Relaxed structures: NbMo3

In NbMo3, a fraction x of the Nb atoms was replaced by W. Every composition used one cell of 12 atoms with 3 of these sites, and the atoms and the lattice relaxed.

Nb2WMo9 (Immm), relaxed in PBEsol:
{"group": "Immm", "cell": {"a": 4.456, "b": 8.925, "c": 9.458}, "sites": [["Mo", "2d", 0, 0.5, 0], ["Mo", "4h", 0, 0.2535, 0.5], ["Mo", "4j", 0, 0.5, 0.3352], ["Mo", "8l", 0, 0.2507, 0.1659], ["Nb", "4i", 0, 0, 0.3329], ["W", "2a", 0, 0, 0]]}

Nb2WMo9 (Immm), relaxed in r2SCAN+SOC:
{"group": "Immm", "cell": {"a": 4.488, "b": 8.986, "c": 9.526}, "sites": [["Mo", "2d", 0, 0.5, 0], ["Mo", "4h", 0, 0.254, 0.5], ["Mo", "4j", 0, 0.5, 0.3355], ["Mo", "8l", 0, 0.2509, 0.1658], ["Nb", "4i", 0, 0, 0.3329], ["W", "2a", 0, 0, 0]]}

Nb2WMo9 (Immm), relaxed in HSE06:
{"group": "Immm", "cell": {"a": 4.472, "b": 8.938, "c": 9.48}, "sites": [["Mo", "2d", 0, 0.5, 0], ["Mo", "4h", 0, 0.2544, 0.5], ["Mo", "4j", 0, 0.5, 0.3355], ["Mo", "8l", 0, 0.2513, 0.1659], ["Nb", "4i", 0, 0, 0.333], ["W", "2a", 0, 0, 0]]}

NbW2Mo9 (Immm), relaxed in PBEsol:
{"group": "Immm", "cell": {"a": 4.452, "b": 8.885, "c": 9.435}, "sites": [["Mo", "2d", 0, 0.5, 0], ["Mo", "4h", 0, 0.2489, 0.5], ["Mo", "4j", 0, 0.5, 0.3314], ["Mo", "8l", 0, 0.2517, 0.1673], ["Nb", "2a", 0, 0, 0], ["W", "4i", 0, 0, 0.3335]]}

NbW2Mo9 (Immm), relaxed in r2SCAN+SOC:
{"group": "Immm", "cell": {"a": 4.478, "b": 8.95, "c": 9.498}, "sites": [["Mo", "2d", 0, 0.5, 0], ["Mo", "4h", 0, 0.2489, 0.5], ["Mo", "4j", 0, 0.5, 0.3311], ["Mo", "8l", 0, 0.252, 0.1674], ["Nb", "2a", 0, 0, 0], ["W", "4i", 0, 0, 0.3336]]}

WMo3 (Immm), relaxed in r2SCAN+SOC:
{"group": "Immm", "cell": {"a": 3.156, "b": 4.462, "c": 8.927}, "sites": [["Mo", "2c", 0, 0, 0.5], ["Mo", "4j", 0, 0.5, 0.2499], ["W", "2a", 0, 0, 0]]}
